Relaxed surfaces of Ta2V2C3 (R-3m)

Miller indices refer to the conventional cell with roughly a = 3.0 Å, c = 28.5 Å. A slab's termination, or an adsorbate's site, needn't be the most stable one. Unless it was free, the lattice is the bulk crystal's, which may come from another functional.

A (10-17) slab (12 C, 8 Ta and 8 V atoms), relaxed in r2SCAN:
28
Lattice="3.0501 0 0 -1.5251 11.4683 0 0 0 22.0547" pbc="T T F"
C 1.525 2.864 7.556
C 0 11.15 7.614
Ta 0 1.295 7.746
C 1.525 6.076 7.704
Ta 0 4.425 7.8
V 1.525 9.883 7.824
V 0 7.39 8.016
V 0 11.297 9.812
C 0 1.166 9.852
Ta 1.525 2.726 9.902
C 0 4.34 9.852
Ta 1.525 5.961 10.007
C 0 7.548 9.967
V 1.525 8.897 10.129
V 0 1.263 11.926
Ta 0 4.199 12.048
C 1.525 2.611 12.088
C 1.525 5.819 12.203
Ta 0 7.434 12.153
C 1.525 8.994 12.203
V 0 10.331 12.243
V 1.525 2.769 14.038
V 0 0.277 14.231
Ta 1.525 5.734 14.255
Ta 1.525 8.865 14.309
C 0 4.084 14.351
C 0 10.478 14.44
C 0 7.296 14.499

A (10-17) slab with H added as an adsorbate (24 C, 1 H, 16 Ta and 16 V atoms), relaxed in r2SCAN with the first 28 atoms held:
57
Lattice="6.1003 0 0 -1.5251 11.4683 0 0 0 22.0547" pbc="T T F"
C 1.525 2.864 6.306
C 4.575 2.864 6.306
C 0 11.15 6.364
C 3.05 11.15 6.364
Ta 0 1.295 6.496
Ta 3.05 1.295 6.496
C 1.525 6.076 6.454
C 4.575 6.076 6.454
Ta 0 4.425 6.55
Ta 3.05 4.425 6.55
V 1.525 9.883 6.574
V 4.575 9.883 6.574
V 0 7.39 6.766
V 3.05 7.39 6.766
C 0 1.166 8.602
C 3.05 1.166 8.602
C 0 4.34 8.602
C 3.05 4.34 8.602
V 0 11.297 8.562
V 3.05 11.297 8.562
Ta 1.525 2.726 8.652
Ta 4.575 2.726 8.652
C 0 7.548 8.717
C 3.05 7.548 8.717
Ta 1.525 5.961 8.757
Ta 4.575 5.961 8.757
V 1.525 8.897 8.879
V 4.575 8.897 8.879
V -0.003 1.264 10.679
V 3.052 1.265 10.679
C 1.524 2.609 10.84
C 4.575 2.613 10.845
Ta 0.001 4.199 10.797
Ta 3.048 4.198 10.797
C 1.525 5.819 10.949
C 4.575 5.819 10.949
Ta 0 7.432 10.9
Ta 3.051 7.432 10.9
C 1.525 8.996 10.951
C 4.576 8.996 10.951
V 0 10.334 10.996
V 3.05 10.332 10.993
V 1.523 2.765 12.791
V 4.574 2.773 12.807
V -0.011 0.28 13.006
V 3.069 0.279 13.006
Ta 1.525 5.732 12.997
Ta 4.574 5.733 12.999
C 0.001 4.085 13.09
C 3.05 4.086 13.092
Ta 1.519 8.868 13.053
Ta 4.583 8.868 13.053
C 0 7.29 13.24
C 3.051 7.296 13.241
C 3.051 10.443 13.162
C 0.001 10.485 13.193
H 4.577 1.269 13.753

A (10-17) slab with N added as an adsorbate (24 C, 1 N, 16 Ta and 16 V atoms), relaxed in r2SCAN with the first 28 atoms held:
57
Lattice="6.1003 0 0 -1.5251 11.4683 0 0 0 22.0547" pbc="T T F"
C 1.525 2.864 6.306
C 4.575 2.864 6.306
C 0 11.15 6.364
C 3.05 11.15 6.364
Ta 0 1.295 6.496
Ta 3.05 1.295 6.496
C 1.525 6.076 6.454
C 4.575 6.076 6.454
Ta 0 4.425 6.55
Ta 3.05 4.425 6.55
V 1.525 9.883 6.574
V 4.575 9.883 6.574
V 0 7.39 6.766
V 3.05 7.39 6.766
C 0 1.166 8.602
C 3.05 1.166 8.602
C 0 4.34 8.602
C 3.05 4.34 8.602
V 0 11.297 8.562
V 3.05 11.297 8.562
Ta 1.525 2.726 8.652
Ta 4.575 2.726 8.652
C 0 7.548 8.717
C 3.05 7.548 8.717
Ta 1.525 5.961 8.757
Ta 4.575 5.961 8.757
V 1.525 8.897 8.879
V 4.575 8.897 8.879
V 0.016 1.266 10.682
V 3.035 1.268 10.681
C 4.576 2.6 10.835
Ta -0.001 4.192 10.794
Ta 3.052 4.192 10.793
C 1.525 2.612 10.85
C 1.524 5.815 10.946
C 4.576 5.822 10.942
Ta 0 7.436 10.895
Ta 3.05 7.431 10.89
C 4.567 9.001 10.95
C 1.532 9 10.953
V -0.002 10.337 10.989
V 3.049 10.346 11.017
V 4.575 2.816 12.756
V 1.527 2.807 12.878
Ta 1.523 5.737 12.997
Ta 4.578 5.753 12.99
Ta 4.554 8.849 13.05
V 0.108 0.252 13.116
V 2.942 0.25 13.117
C -0.009 4.121 13.088
C 3.059 4.12 13.087
Ta 1.543 8.844 13.053
C 0.001 10.352 13.076
C -0.001 7.292 13.24
C 3.051 7.279 13.246
C 3.048 10.458 13.283
N 1.523 1.325 13.865

A (10-17) slab with N added as an adsorbate (24 C, 1 N, 16 Ta and 16 V atoms), relaxed in r2SCAN with the first 28 atoms held:
57
Lattice="6.1003 0 0 -1.5251 11.4683 0 0 0 22.0547" pbc="T T F"
C 1.525 2.864 6.306
C 4.575 2.864 6.306
C 0 11.15 6.364
C 3.05 11.15 6.364
Ta 0 1.295 6.496
Ta 3.05 1.295 6.496
C 1.525 6.076 6.454
C 4.575 6.076 6.454
Ta 0 4.425 6.55
Ta 3.05 4.425 6.55
V 1.525 9.883 6.574
V 4.575 9.883 6.574
V 0 7.39 6.766
V 3.05 7.39 6.766
C 0 1.166 8.602
C 3.05 1.166 8.602
C 0 4.34 8.602
C 3.05 4.34 8.602
V 0 11.297 8.562
V 3.05 11.297 8.562
Ta 1.525 2.726 8.652
Ta 4.575 2.726 8.652
C 0 7.548 8.717
C 3.05 7.548 8.717
Ta 1.525 5.961 8.757
Ta 4.575 5.961 8.757
V 1.525 8.897 8.879
V 4.575 8.897 8.879
V 0 1.272 10.658
V 3.052 1.271 10.679
Ta 0 4.202 10.797
Ta 3.051 4.179 10.814
C 1.523 2.605 10.868
C 4.578 2.605 10.868
C 1.53 5.816 10.94
C 4.57 5.817 10.941
Ta -0.002 7.432 10.893
Ta 3.052 7.436 10.893
C 1.523 8.987 10.946
C 4.576 8.997 10.946
V 0.005 10.327 10.99
V 3.041 10.325 10.993
V 3.05 0.205 12.93
V 1.438 2.79 12.856
V 4.665 2.792 12.857
C 0 4.229 13.026
Ta 1.538 5.74 12.993
Ta 4.564 5.747 12.994
Ta 1.523 8.833 13.049
V -0.002 0.237 13.07
C 3.051 4.092 13.132
Ta 4.575 8.858 13.051
C 0 7.293 13.234
C 0.015 10.428 13.191
C 3.032 10.428 13.191
C 3.05 7.296 13.252
N 0.005 1.822 13.81
